Relaxed point defects in C2N3 (Cmce)

Each is one defect in a periodic cell, named by the atoms that it adds and removes. Nearby atoms may have rearranged, and its site needn't be the most stable one. Unless it was free, the lattice is the bulk crystal's, which may come from another functional.

Mo in place of one C atom (C31MoN48, charge +2), loosely relaxed in HSE06:
80
Lattice="6.446 8.6975 0 6.446 -8.6975 0 6.446 0 -9.5042" pbc="T T T"
N 14.087 0.75 -9.439
N 11.705 0.756 -9.449
N 10.883 4.911 -9.254
N 14.903 4.911 -9.255
N 7.569 -0.774 -9.088
N 18.216 -0.772 -9.088
C 12.895 1.218 -9.059
C 9.708 -3.476 -8.912
C 16.078 -3.476 -8.91
C 12.894 2.339 -8.17
N 7.469 -0.189 -8.045
N 11.87 8.51 -8.045
N 9.57 2.612 -7.906
N 16.218 2.615 -7.904
C 9.833 -2.563 -7.823
C 15.952 -2.563 -7.822
N 12.892 3.214 -7.422
N 12.89 -1.017 -7.232
C 12.894 -6.336 -6.952
N 12.894 -5.176 -7.037
C 9.547 1.867 -7.031
C 16.239 1.869 -7.03
N 9.878 -1.831 -6.937
N 15.905 -1.829 -6.937
Mo 6.446 0.315 -6.54
C 12.892 -1.769 -6.359
C 9.607 0.917 -5.98
C 16.178 0.918 -5.979
N 6.446 -1.729 -5.947
C 6.445 -2.817 -5.585
N 4.393 0.265 -5.616
N 8.5 0.264 -5.616
C 12.892 -2.788 -5.362
N 10.817 0.708 -5.441
N 14.968 0.71 -5.442
C 6.445 -4.076 -4.928
N 11.709 -3.21 -4.901
N 7.628 5.488 -4.902
N 4.303 -0.592 -4.651
N 8.59 -0.594 -4.651
N 7.638 -4.597 -4.644
N 11.699 4.101 -4.643
N 10.922 -0.173 -4.505
N 14.863 -0.171 -4.506
N 6.447 1.204 -4.402
N 11.706 -4.359 -4.299
N 7.633 4.339 -4.299
C 6.446 3.74 -4.193
C 9.789 -0.776 -4.124
C 6.447 2.32 -4.111
C 9.55 7.923 -4.123
N 7.635 -5.543 -3.756
N 11.703 3.155 -3.754
C 12.892 2.835 -3.236
C 9.846 -1.683 -3.031
C 9.493 7.016 -3.031
N 3.774 1.548 -2.817
N 9.119 1.542 -2.812
N 6.448 -3.001 -2.387
N 6.447 6.131 -2.347
C 6.447 -6.688 -2.074
N 9.867 -2.378 -2.115
C 3.604 2.407 -2.07
C 9.291 2.404 -2.069
N 9.472 6.32 -2.116
C 6.449 -2.067 -1.715
C 6.447 6.749 -1.376
N 6.448 -7.315 -1.108
C 3.44 3.482 -1.147
C 9.454 3.481 -1.147
N 4.251 -4.781 -0.923
N 8.644 -4.782 -0.921
C 6.45 -0.865 -0.939
N 5.259 -0.329 -0.661
N 7.641 -0.335 -0.651
N 4.57 3.99 -0.653
N 8.325 3.988 -0.654
C 6.446 7.511 -0.204
N 4.385 -3.876 -0.004
N 8.509 -3.877 -0.003

Mo in place of one C atom (C31MoN48), loosely relaxed in HSE06:
80
Lattice="6.446 8.6975 0 6.446 -8.6975 0 6.446 0 -9.5042" pbc="T T T"
N 14.089 0.45 -9.188
N 11.705 0.42 -9.138
N 10.58 4.711 -9.074
N 11.158 -3.977 -8.97
N 14.639 -3.999 -9.007
N 15.218 4.817 -9.036
C 12.897 0.961 -8.875
C 15.822 -3.474 -8.77
C 9.992 -3.422 -8.713
C 12.898 2.161 -8.107
C 15.892 -2.251 -8.032
C 9.967 -2.226 -7.928
C 12.894 -6.112 -7.542
N 16.036 -1.291 -7.414
N 12.899 3.097 -7.439
N 6.501 -0.822 -7.326
N 9.866 -1.304 -7.247
N 9.682 -5.757 -7.001
N 12.953 -1.503 -6.996
N 9.66 2.853 -7.045
C 6.476 -1.8 -6.719
N 6.465 2.765 -6.396
C 9.653 -6.663 -6.294
C 9.696 2.005 -6.268
C 12.939 -2.303 -6.167
C 6.452 -3.01 -5.965
N 7.634 -3.549 -5.652
N 11.698 5.164 -5.694
C 9.636 -7.815 -5.452
C 9.711 0.896 -5.37
C 12.919 -3.351 -5.194
N 4.382 0.369 -5.144
N 8.52 0.375 -5.07
N 14.886 0.403 -5.106
N 10.902 0.465 -4.951
N 7.617 -4.582 -4.867
N 11.676 4.133 -4.905
N 11.721 -3.755 -4.765
N 7.654 4.916 -4.745
C 12.859 3.716 -4.455
N 4.38 -0.7 -4.411
N 14.885 -0.662 -4.358
N 8.523 -0.695 -4.338
N 10.906 -0.602 -4.206
N 11.702 -4.821 -4.027
N 7.639 3.853 -4.003
C 9.631 7.539 -4.027
C 9.717 -1.147 -3.949
C 6.439 3.312 -3.782
C 12.842 2.862 -3.323
C 9.679 -2.292 -3.096
C 6.416 2.071 -3.078
C 9.665 6.431 -3.126
N 6.389 1.079 -2.496
N 3.125 1.342 -2.49
N 9.567 -3.171 -2.361
N 6.433 -3.076 -2.411
N 9.651 1.34 -2.369
N 9.766 5.596 -2.339
N 6.399 -6.226 -2.239
N 6.437 5.217 -1.679
C 6.442 -2.228 -1.634
C 3.003 2.119 -1.647
C 9.805 2.145 -1.56
C 6.442 6.293 -1.258
C 6.441 7.604 -0.794
C 6.448 -1.118 -0.738
C 2.939 3.144 -0.668
C 9.91 3.2 -0.616
N 1.114 -0.365 -0.538
N 11.767 -0.372 -0.525
N 7.642 -0.636 -0.396
N 5.258 -0.667 -0.342
N 4.106 3.657 -0.331
N 8.762 3.759 -0.29
N 8.177 -5.149 -0.171
N 1.058 0.781 -0.234
N 11.816 0.773 -0.21
Mo 6.423 -6.27 -0.091
N 4.691 -5.121 -0.145

P in place of one C atom (C31N48P, charge +1), loosely relaxed in r2SCAN+rVV10:
80
Lattice="6.446 8.6975 0 6.446 -8.6975 0 6.446 0 -9.5042" pbc="T T T"
N 15.115 -5.216 -9.469
N 7.548 1.006 -9.475
N 14.101 0.449 -9.374
N 11.706 0.497 -9.41
N 18.024 0.803 -9.383
N 10.77 -3.842 -8.962
C 12.907 0.917 -8.973
N 10.988 4.709 -8.93
N 14.822 4.852 -8.915
N 15.056 -4.068 -8.847
C 16.211 -3.44 -8.687
C 9.578 -3.276 -8.713
C 16.16 -2.158 -8.073
C 9.609 -2.006 -8.068
C 12.915 1.987 -8.029
C 13.112 -5.833 -7.948
N 16.125 -1.118 -7.563
N 9.636 -0.968 -7.552
N 6.465 -1.074 -7.319
N 12.872 -1.417 -7.189
N 12.918 2.807 -7.211
N 9.711 2.727 -6.98
N 9.692 -5.68 -6.914
N 12.809 -5.598 -6.855
C 6.44 -1.993 -6.613
C 12.862 -2.181 -6.317
C 9.682 -6.622 -6.241
C 9.68 1.859 -6.215
C 6.421 -3.151 -5.778
N 11.655 5.044 -5.475
C 9.664 -7.805 -5.445
N 7.617 -3.624 -5.378
C 12.866 -3.214 -5.33
C 9.664 0.754 -5.31
N 4.413 0.34 -5.166
N 14.9 0.402 -5.125
N 8.456 0.268 -4.979
N 11.674 -3.627 -4.862
N 10.865 0.306 -4.909
N 7.627 5.04 -4.931
N 11.637 3.972 -4.719
N 7.6 -4.706 -4.64
N 4.401 -0.743 -4.43
N 14.884 -0.671 -4.371
C 12.834 3.485 -4.354
N 8.451 -0.793 -4.209
N 7.634 3.948 -4.208
N 11.683 -4.72 -4.144
N 10.859 -0.737 -4.114
C 9.637 7.532 -4.016
C 6.435 3.401 -3.95
C 9.653 -1.253 -3.817
C 12.822 2.337 -3.506
C 6.436 2.155 -3.258
C 9.635 6.449 -3.085
C 9.638 -2.38 -2.935
N 6.43 1.159 -2.666
N 12.841 1.464 -2.744
N 3.281 1.378 -2.461
N 9.589 1.454 -2.365
N 9.639 5.633 -2.263
N 9.608 -3.249 -2.169
N 6.461 -3.515 -1.964
N 6.459 5.594 -1.964
C 3.346 2.127 -1.578
C 6.433 -2.47 -1.461
C 9.558 2.275 -1.549
C 6.503 6.626 -1.432
C 6.437 -1.194 -0.819
C 6.511 7.865 -0.79
N 7.643 -0.653 -0.577
N 5.247 -0.613 -0.6
N 1.105 -0.052 -0.602
C 3.373 3.124 -0.574
C 9.551 3.326 -0.586
N 11.751 -0.235 -0.36
P 6.96 -6.152 -0.156
N 4.545 3.665 -0.196
N 4.303 -4.949 -0.149
N 8.362 3.771 -0.148

P in place of one C atom (C31N48P, charge -1), loosely relaxed in r2SCAN+rVV10:
80
Lattice="6.446 8.6975 0 6.446 -8.6975 0 6.446 0 -9.5042" pbc="T T T"
P 12.994 -7.098 -9.456
N 15.02 -3.615 -9.298
N 11.711 0.545 -9.196
N 14.118 0.561 -9.215
N 10.793 -3.763 -9.102
N 18.053 0.526 -9.113
N 10.967 4.864 -9.132
N 7.784 0.427 -8.952
N 14.841 4.778 -8.995
C 16.238 -3.241 -8.863
C 9.572 -3.312 -8.761
C 12.914 1.032 -8.846
C 16.257 -2.131 -7.969
C 12.924 -6.162 -7.949
C 9.552 -2.152 -7.936
C 12.905 2.143 -7.95
N 9.619 -1.291 -7.164
N 16.205 -1.308 -7.156
N 12.877 2.98 -7.15
N 12.932 -1.316 -7.121
N 9.584 3.103 -7.141
N 12.885 -5.489 -7.005
N 9.732 -5.642 -6.946
N 6.403 -1.304 -6.908
C 9.576 2.195 -6.423
C 12.929 -2.144 -6.312
C 9.748 -6.563 -6.245
C 6.433 -2.22 -6.199
C 9.599 1.057 -5.561
C 9.734 -7.722 -5.414
C 6.438 -3.38 -5.378
C 12.924 -3.237 -5.392
N 10.816 0.565 -5.279
N 14.97 0.444 -5.173
N 8.414 0.602 -5.122
N 7.638 -3.877 -5.027
N 11.719 -3.685 -5.005
N 4.476 0.52 -4.985
N 11.681 4.84 -5.005
N 7.679 4.987 -5.016
N 10.85 -0.525 -4.554
N 14.944 -0.653 -4.461
N 7.634 -5.013 -4.38
N 8.449 -0.481 -4.387
N 11.675 3.7 -4.367
N 11.711 -4.777 -4.284
N 4.449 -0.574 -4.264
N 7.669 3.889 -4.305
C 9.664 -1.013 -4.16
C 12.875 3.131 -4.139
C 6.463 3.374 -4.016
C 9.685 7.583 -4.036
C 12.87 1.869 -3.49
C 9.704 -2.164 -3.317
C 6.455 2.191 -3.218
C 9.654 6.439 -3.183
N 12.869 0.856 -2.923
N 9.736 -3.046 -2.569
N 6.446 1.276 -2.509
N 9.716 1.396 -2.397
N 9.636 5.566 -2.424
N 6.436 -3.128 -2.272
N 3.153 1.292 -2.28
N 6.482 5.599 -2.207
C 3.196 2.206 -1.569
C 9.682 2.216 -1.58
C 6.467 -2.224 -1.548
C 6.472 6.485 -1.45
C 6.471 -1.056 -0.729
C 9.645 3.303 -0.657
C 3.253 3.372 -0.746
C 6.474 7.617 -0.63
N 8.53 -4.708 -0.517
N 5.267 -0.548 -0.414
N 7.674 -0.532 -0.433
N 4.475 3.77 -0.352
N 4.381 -4.854 -0.325
N 11.722 -0.606 -0.156
N 8.432 3.691 -0.22
N 1.197 -0.688 -0.029

P in place of one C atom (C31N48P, atomic moments summing to 0.7 μB), relaxed in r2SCAN+rVV10:
80
Lattice="6.446 8.6975 0 6.446 -8.6975 0 6.446 0 -9.5042" pbc="T T T"
N 18.033 0.741 -9.39
N 7.668 0.788 -9.416
N 11.721 0.517 -9.291
N 14.122 0.516 -9.267
N 15.065 -3.844 -9.048
N 11.02 4.844 -9.028
N 14.766 4.808 -8.953
N 10.706 -3.97 -8.879
C 12.917 0.978 -8.887
C 16.265 -3.306 -8.772
C 9.529 -3.348 -8.709
C 12.86 -6.092 -7.976
C 9.575 -2.088 -8.045
C 16.238 -2.109 -8
C 12.902 2.071 -7.969
N 9.65 -1.092 -7.461
N 16.171 -1.182 -7.311
N 12.882 2.905 -7.166
N 12.91 -1.356 -7.123
N 6.464 -1.172 -7.144
N 9.68 3.06 -6.978
N 9.631 -5.745 -6.865
N 12.916 -5.628 -6.914
C 6.457 -2.071 -6.411
C 12.922 -2.17 -6.299
C 9.639 2.138 -6.279
C 9.702 -6.668 -6.17
C 6.45 -3.219 -5.565
C 9.635 0.97 -5.46
C 12.926 -3.247 -5.362
C 9.723 -7.834 -5.347
N 7.651 -3.699 -5.189
N 10.845 0.465 -5.165
N 11.692 4.995 -5.203
N 8.439 0.465 -5.119
N 11.723 -3.699 -4.964
N 4.479 0.37 -5.01
N 14.964 0.353 -5.042
N 7.68 4.991 -4.965
N 7.648 -4.817 -4.506
N 11.688 3.873 -4.529
N 8.455 -0.63 -4.398
N 10.862 -0.621 -4.433
N 4.474 -0.722 -4.285
N 14.959 -0.729 -4.305
C 12.891 3.335 -4.261
N 7.677 3.894 -4.253
N 11.719 -4.791 -4.243
C 9.666 -1.112 -4.064
C 6.473 3.361 -3.984
C 9.715 7.485 -3.944
C 12.889 2.105 -3.543
C 9.681 -2.238 -3.184
C 6.469 2.148 -3.233
C 9.713 6.358 -3.065
N 12.876 1.166 -2.863
N 6.47 1.192 -2.581
N 9.69 -3.093 -2.403
N 3.285 1.375 -2.376
N 9.62 1.452 -2.426
N 9.721 5.497 -2.291
N 6.493 5.563 -2.105
N 6.46 -3.367 -2.043
C 3.345 2.215 -1.581
C 9.543 2.223 -1.564
C 6.456 6.536 -1.47
C 6.481 -2.378 -1.44
C 6.43 7.745 -0.776
C 6.484 -1.137 -0.731
C 3.378 3.302 -0.657
C 9.499 3.245 -0.573
N 5.281 -0.589 -0.489
N 7.683 -0.592 -0.462
N 11.711 -0.379 -0.37
N 1.139 -0.338 -0.384
N 4.577 3.763 -0.265
P 6.381 -6.684 -0.154
N 8.63 -4.945 -0.242
N 8.308 3.73 -0.191
N 4.232 -5.087 -0.045

P in place of one C atom (C31N48P, charge +1), loosely relaxed in HSE06:
80
Lattice="6.446 8.6975 0 6.446 -8.6975 0 6.446 0 -9.5042" pbc="T T T"
N 15.086 -5.296 -9.465
N 18.313 0.816 -9.316
N 11.74 0.518 -9.242
N 14.894 4.834 -9.157
N 10.822 -3.899 -9.138
N 14.121 0.405 -9.108
N 10.972 4.603 -8.957
C 9.644 -3.334 -8.883
N 15.064 -4.175 -8.804
C 12.934 0.944 -8.826
C 9.77 5.129 -8.626
C 9.655 -2.086 -8.19
C 12.934 -5.573 -8.069
C 12.939 2.088 -7.972
C 16.2 -2.333 -7.922
N 9.644 -1.091 -7.61
N 16.183 -1.368 -7.295
N 12.935 2.994 -7.262
N 6.652 -0.879 -7.173
N 9.667 -5.643 -7.007
N 12.82 -1.409 -7.033
N 9.641 2.603 -6.956
N 12.72 -5.527 -6.937
C 6.568 -1.834 -6.533
C 9.689 -6.559 -6.31
C 12.841 -2.209 -6.205
C 9.593 1.748 -6.187
C 6.496 -3.027 -5.751
C 9.701 -7.726 -5.485
N 11.721 5.195 -5.495
N 7.657 -3.552 -5.348
C 12.872 -3.288 -5.268
C 9.588 0.649 -5.273
N 14.958 0.444 -5.188
N 4.454 0.499 -5.139
N 10.784 0.133 -4.987
N 7.63 4.902 -4.997
N 11.696 -3.726 -4.811
N 8.405 0.229 -4.828
N 11.652 4.099 -4.801
N 7.592 -4.655 -4.664
N 14.968 -0.635 -4.462
N 4.464 -0.588 -4.428
C 12.816 3.567 -4.431
N 7.655 3.825 -4.268
N 10.799 -0.9 -4.199
N 11.724 -4.803 -4.088
N 8.418 -0.82 -4.057
C 9.72 7.593 -4.108
C 6.475 3.342 -3.885
C 9.613 -1.338 -3.774
C 12.724 2.389 -3.633
C 9.741 6.452 -3.243
C 6.494 2.158 -3.089
C 9.62 -2.458 -2.88
N 12.604 1.475 -2.942
N 3.253 1.329 -2.47
N 9.77 5.572 -2.501
N 6.503 1.238 -2.398
N 9.65 1.161 -2.222
N 6.446 -3.277 -2.125
N 9.595 -3.325 -2.124
N 6.645 5.739 -2.051
C 3.302 2.039 -1.566
C 6.452 -2.312 -1.495
C 9.62 2.053 -1.496
C 6.609 6.731 -1.465
C 12.881 -0.729 -0.798
N 0.894 0.229 -0.761
C 6.466 -1.122 -0.703
C 9.615 3.201 -0.657
C 3.327 3.023 -0.551
N 5.283 -0.564 -0.453
P 6.782 -5.767 -0.303
N 4.349 -5.028 -0.262
N 7.662 -0.674 -0.326
N 8.434 3.731 -0.331
N 11.7 -0.377 -0.24
N 4.509 3.569 -0.211
N 6.682 -7.527 -0.116

P in place of one C atom (C31N48P, atomic moments summing to 0.7 μB), loosely relaxed in HSE06:
80
Lattice="6.446 8.6975 0 6.446 -8.6975 0 6.446 0 -9.5042" pbc="T T T"
N 7.681 0.748 -9.441
N 18.058 0.726 -9.438
N 11.718 0.485 -9.249
N 14.102 0.486 -9.237
N 15.069 -3.852 -9.049
N 14.787 4.826 -8.992
N 11.005 4.857 -9.045
N 10.716 -3.946 -8.918
C 12.908 0.956 -8.872
C 16.257 -3.319 -8.761
C 9.538 -3.36 -8.703
C 12.874 -6.165 -7.968
C 9.573 -2.125 -7.989
C 16.232 -2.126 -7.981
C 12.905 2.063 -7.969
N 9.636 -1.143 -7.393
N 16.175 -1.194 -7.309
N 12.895 2.904 -7.184
N 12.912 -1.346 -7.08
N 6.462 -1.136 -7.095
N 9.669 3.035 -6.984
N 9.641 -5.749 -6.899
N 12.906 -5.711 -6.908
C 6.458 -2.047 -6.388
C 12.916 -2.174 -6.281
C 9.63 2.125 -6.28
C 9.706 -6.657 -6.196
C 6.457 -3.211 -5.561
C 9.727 -7.811 -5.355
C 12.914 -3.273 -5.367
C 9.626 0.968 -5.444
N 7.65 -3.703 -5.213
N 10.824 0.461 -5.151
N 11.708 4.995 -5.223
N 8.44 0.477 -5.088
N 11.721 -3.741 -4.997
N 4.472 0.406 -5.004
N 14.979 0.377 -5.049
N 7.661 4.951 -5.001
N 11.706 3.884 -4.551
N 7.646 -4.811 -4.537
N 8.453 -0.603 -4.365
N 10.839 -0.613 -4.422
N 11.719 -4.818 -4.274
N 4.468 -0.672 -4.279
N 14.974 -0.694 -4.316
C 12.898 3.357 -4.269
N 7.658 3.871 -4.281
C 9.652 -1.094 -4.049
C 6.465 3.359 -3.982
C 9.72 7.527 -3.954
C 12.889 2.14 -3.523
C 9.667 -2.221 -3.17
C 6.468 2.169 -3.192
C 9.717 6.395 -3.08
N 12.88 1.2 -2.858
N 6.471 1.229 -2.528
N 9.676 -3.079 -2.402
N 3.297 1.382 -2.356
N 9.615 1.431 -2.389
N 9.722 5.53 -2.322
N 6.457 -3.332 -2.08
N 6.477 5.552 -2.124
C 3.359 2.217 -1.567
C 6.471 -2.357 -1.467
C 9.54 2.213 -1.548
C 6.454 6.516 -1.486
C 6.44 7.724 -0.788
C 6.47 -1.136 -0.724
C 3.378 3.309 -0.646
C 9.517 3.261 -0.579
N 5.277 -0.606 -0.448
N 7.66 -0.606 -0.435
N 1.143 -0.372 -0.397
N 11.729 -0.391 -0.4
N 4.566 3.785 -0.275
P 6.411 -6.726 -0.156
N 8.635 -4.939 -0.245
N 8.332 3.754 -0.223
N 4.251 -5.039 -0.105

P in place of one C atom (C31N48P, charge -1), relaxed in HSE06:
80
Lattice="6.446 8.6975 0 6.446 -8.6975 0 6.446 0 -9.5042" pbc="T T T"
P 12.972 -7.166 -9.454
N 15.042 -3.64 -9.276
N 11.715 0.521 -9.185
N 14.101 0.541 -9.203
N 10.772 -3.764 -9.127
N 18.043 0.501 -9.092
N 10.968 4.84 -9.126
N 7.788 0.416 -8.96
N 14.841 4.771 -9.023
C 16.252 -3.257 -8.863
C 9.562 -3.334 -8.765
C 12.906 1.01 -8.839
C 12.916 -6.218 -7.955
C 16.271 -2.144 -7.971
C 9.547 -2.188 -7.917
C 12.898 2.125 -7.947
N 16.21 -1.334 -7.157
N 12.877 2.965 -7.161
N 9.618 -1.342 -7.141
N 12.93 -1.308 -7.091
N 9.592 3.13 -7.096
N 12.883 -5.536 -7.025
N 9.734 -5.636 -6.948
N 6.404 -1.271 -6.838
C 9.572 2.22 -6.393
C 9.759 -6.556 -6.258
C 12.927 -2.137 -6.293
C 6.428 -2.197 -6.154
C 9.589 1.069 -5.548
C 9.749 -7.72 -5.431
C 6.433 -3.379 -5.361
C 12.923 -3.241 -5.387
N 10.794 0.559 -5.293
N 14.996 0.443 -5.201
N 8.416 0.609 -5.114
N 7.624 -3.882 -5.033
N 11.728 -3.705 -5.024
N 4.478 0.524 -4.998
N 11.686 4.825 -5.022
N 7.667 4.97 -5.037
N 10.83 -0.517 -4.57
N 14.966 -0.639 -4.485
N 7.622 -5.013 -4.397
N 8.453 -0.464 -4.383
N 11.683 3.691 -4.392
N 11.722 -4.783 -4.302
N 4.448 -0.556 -4.277
N 7.661 3.889 -4.321
C 9.658 -0.985 -4.145
C 12.875 3.143 -4.141
C 6.465 3.397 -4
C 9.694 7.608 -4.045
C 12.872 1.87 -3.508
C 9.7 -2.128 -3.291
C 6.457 2.228 -3.179
C 9.663 6.467 -3.187
N 12.87 0.847 -2.978
N 9.735 -3.011 -2.556
N 6.449 1.319 -2.475
N 9.717 1.384 -2.38
N 9.644 5.589 -2.443
N 6.448 -3.116 -2.275
N 3.148 1.322 -2.306
N 6.485 5.63 -2.208
C 6.466 -2.218 -1.556
C 3.195 2.221 -1.59
C 9.686 2.207 -1.575
C 6.479 6.51 -1.455
C 3.257 3.378 -0.754
C 6.468 -1.053 -0.729
C 9.643 3.306 -0.666
C 6.477 7.647 -0.637
N 8.544 -4.717 -0.494
N 5.273 -0.557 -0.405
N 7.659 -0.537 -0.422
N 4.366 -4.841 -0.348
N 8.437 3.7 -0.251
N 4.468 3.765 -0.349
N 11.722 -0.624 -0.142
N 1.205 -0.698 -0.032

As in place of one C atom (AsC31N48, charge -1), loosely relaxed in r2SCAN+rVV10:
80
Lattice="6.446 8.6975 0 6.446 -8.6975 0 6.446 0 -9.5042" pbc="T T T"
N 7.649 -0.414 -9.485
N 10.836 -3.792 -9.318
N 11.673 0.398 -9.309
N 14.078 0.433 -9.298
N 14.958 -3.637 -9.197
N 17.983 0.675 -9.052
N 14.886 4.748 -9.127
N 7.82 0.686 -8.965
N 10.905 4.847 -8.976
C 12.866 0.893 -8.941
C 9.641 -3.427 -8.833
C 16.159 -3.298 -8.705
C 12.85 2.007 -8.05
C 9.652 -2.34 -7.907
C 12.841 -5.82 -7.816
C 16.159 -2.219 -7.771
N 12.851 2.858 -7.264
N 9.727 -5.825 -7.238
N 9.672 -1.49 -7.123
N 12.885 -1.369 -7.095
N 16.141 -1.384 -6.971
N 6.435 -1.222 -6.909
N 9.475 3.247 -6.866
N 12.784 -5.336 -6.763
C 9.703 -6.642 -6.419
C 6.493 -2.188 -6.272
C 9.534 2.266 -6.255
C 12.839 -2.124 -6.217
C 9.69 -7.703 -5.467
C 6.511 -3.398 -5.523
C 9.596 1.049 -5.515
N 10.822 0.542 -5.301
N 7.712 -3.936 -5.24
C 12.828 -3.155 -5.23
N 8.422 0.476 -5.199
N 11.752 4.797 -5.195
N 14.93 0.54 -5.09
N 4.438 0.589 -5.002
N 11.636 -3.562 -4.764
N 7.582 5.105 -4.815
N 7.705 -5.073 -4.589
N 10.883 -0.538 -4.565
N 8.485 -0.605 -4.464
N 11.749 3.664 -4.542
N 14.923 -0.54 -4.353
N 4.429 -0.489 -4.261
C 12.947 3.121 -4.265
C 9.715 -1.009 -4.101
N 7.583 4.007 -4.107
N 11.638 -4.655 -4.044
C 9.676 7.637 -4.05
C 6.385 3.457 -3.859
C 12.921 1.925 -3.494
C 9.683 6.436 -3.284
C 6.399 2.213 -3.163
C 9.776 -2.053 -3.132
N 12.847 1.005 -2.79
N 6.438 1.222 -2.567
N 9.728 5.494 -2.613
N 6.534 -3.261 -2.38
N 9.665 1.23 -2.409
N 9.797 -2.833 -2.278
N 3.167 1.375 -2.296
N 6.519 5.698 -1.986
C 6.488 -2.361 -1.652
C 9.654 2.102 -1.648
C 3.206 2.254 -1.543
C 6.513 6.6 -1.249
C 6.457 -1.193 -0.832
C 9.648 3.24 -0.787
C 3.236 3.388 -0.677
N 4.399 -4.865 -0.583
N 8.495 -4.704 -0.47
N 5.245 -0.693 -0.536
N 7.651 -0.66 -0.517
C 6.491 7.755 -0.468
N 8.449 3.671 -0.394
N 4.44 3.779 -0.255
As 6.464 -6.612 -0.043
N 11.748 -0.427 -0.045

As in place of one C atom (AsC31N48, charge +1), loosely relaxed in r2SCAN+rVV10:
80
Lattice="6.446 8.6975 0 6.446 -8.6975 0 6.446 0 -9.5042" pbc="T T T"
C 12.892 -7.549 -9.423
N 11.695 0.568 -9.324
N 14.092 0.567 -9.324
N 14.783 4.862 -8.951
As 12.894 -5.692 -8.878
N 10.711 -3.804 -8.889
N 15.072 -3.804 -8.886
C 12.893 1.006 -8.899
N 11.002 4.863 -8.949
C 9.521 -3.233 -8.699
C 16.263 -3.234 -8.697
C 9.537 -1.975 -8.032
C 16.246 -1.978 -8.027
C 12.893 2.067 -7.944
N 9.597 -0.981 -7.44
N 16.185 -0.985 -7.433
N 12.893 -5.259 -7.295
N 6.447 -1.232 -7.175
N 12.893 -1.271 -7.106
N 12.893 2.874 -7.112
N 9.667 -5.749 -6.974
N 9.671 2.944 -6.974
C 6.449 -2.106 -6.413
C 12.892 -2.121 -6.319
C 9.687 -6.627 -6.22
C 9.651 2.066 -6.22
C 6.45 -3.233 -5.533
C 12.891 -3.25 -5.442
C 9.696 -7.756 -5.345
C 9.642 0.937 -5.346
N 7.654 -3.701 -5.153
N 11.692 4.996 -5.154
N 11.686 -3.735 -5.091
N 7.651 4.963 -5.09
N 8.436 0.449 -5.006
N 4.455 0.455 -5.003
N 10.845 0.454 -4.993
N 14.938 0.457 -4.994
N 11.688 -4.858 -4.417
N 7.653 -4.797 -4.434
N 7.649 3.84 -4.416
N 11.693 3.9 -4.434
N 4.455 -0.631 -4.269
N 8.436 -0.636 -4.27
N 14.94 -0.624 -4.252
N 10.843 -0.627 -4.249
C 12.896 3.371 -4.155
C 6.446 3.304 -4.146
C 9.639 -1.132 -3.929
C 9.698 7.569 -3.929
C 12.894 2.179 -3.367
C 6.447 2.131 -3.332
C 9.64 -2.279 -3.073
C 9.696 6.421 -3.075
N 12.893 1.257 -2.665
N 6.447 1.242 -2.589
N 3.235 1.472 -2.353
N 9.659 1.47 -2.352
N 9.64 -3.161 -2.323
N 9.695 5.538 -2.325
N 6.447 5.372 -2.199
N 6.447 -3.503 -1.722
C 6.447 6.359 -1.593
C 3.27 2.275 -1.519
C 9.624 2.273 -1.518
C 6.447 -2.423 -1.292
C 6.446 7.577 -0.859
C 6.447 -1.117 -0.713
C 3.312 3.321 -0.562
C 9.58 3.321 -0.562
N 1.204 -0.63 -0.514
N 11.688 -0.629 -0.512
N 5.248 -0.549 -0.506
N 7.646 -0.55 -0.505
N 4.517 3.783 -0.162
N 8.375 3.782 -0.162
N 4.287 -4.912 -0.054
N 8.607 -4.911 -0.053
N 1.195 0.583 -0.004
N 11.697 0.584 -0.001

As in place of one C atom (AsC31N48, atomic moments summing to 0.7 μB), loosely relaxed in r2SCAN+rVV10:
80
Lattice="6.446 8.6975 0 6.446 -8.6975 0 6.446 0 -9.5042" pbc="T T T"
N 10.538 -4.977 -9.363
N 15.248 -4.973 -9.379
N 7.625 0.77 -9.26
N 18.158 0.766 -9.26
C 12.891 -7.286 -9.246
As 12.89 -5.302 -9.212
C 12.891 0.997 -9.013
N 11.191 4.84 -8.765
N 14.592 4.834 -8.756
N 10.519 -3.858 -8.703
N 15.265 -3.853 -8.718
C 9.337 -3.276 -8.513
C 10 5.427 -8.524
N 12.889 -1.654 -8.03
C 16.377 -2.016 -7.852
C 12.891 1.896 -7.908
C 9.403 -2.021 -7.841
C 12.893 -2.685 -7.507
N 12.896 -5.164 -7.445
N 9.581 -1.035 -7.259
N 16.196 -1.031 -7.269
N 12.89 2.593 -6.984
N 9.582 -5.923 -6.911
N 6.444 -1.172 -6.868
N 9.755 2.774 -6.925
C 12.896 -3.965 -6.794
C 6.444 -2.153 -6.249
C 9.644 -6.771 -6.128
C 9.693 1.93 -6.137
N 11.701 -3.874 -5.809
N 7.648 4.825 -5.812
C 6.444 -3.371 -5.503
C 9.66 -7.848 -5.193
N 7.649 -3.895 -5.214
C 9.678 0.857 -5.197
N 11.685 4.802 -5.212
N 11.748 -4.641 -4.846
N 4.416 0.382 -4.813
N 8.477 0.393 -4.814
N 10.884 0.426 -4.79
N 14.901 0.415 -4.787
N 7.604 4.057 -4.849
N 7.648 -4.991 -4.496
N 11.688 3.706 -4.495
C 6.454 3.488 -4.413
C 12.891 3.231 -4.132
N 4.407 -0.679 -4.045
N 8.487 -0.67 -4.046
N 10.895 -0.623 -4.003
N 14.89 -0.633 -3.999
C 9.697 -1.154 -3.708
C 9.644 7.538 -3.702
C 6.455 2.622 -3.312
C 12.892 2.116 -3.242
C 9.704 -2.314 -2.874
C 9.638 6.383 -2.862
N 12.894 1.27 -2.45
N 6.449 -3.104 -2.444
N 6.452 1.887 -2.414
N 3.266 1.569 -2.289
N 9.634 1.569 -2.282
N 9.703 -3.238 -2.177
N 9.641 5.462 -2.16
N 6.451 5.66 -2.151
C 6.449 -2.073 -1.914
C 6.45 6.588 -1.456
C 3.435 2.302 -1.409
C 9.464 2.3 -1.4
C 6.448 -0.864 -1.163
N 5.25 -0.32 -0.889
N 7.644 -0.32 -0.886
C 6.448 7.758 -0.641
C 3.514 3.309 -0.41
C 9.383 3.305 -0.399
N 1.185 -0.459 -0.227
N 11.71 -0.461 -0.229
N 5.253 0.656 -0.022
N 7.64 0.655 -0.019
N 4.715 3.773 -0.016
N 8.18 3.767 -0.007
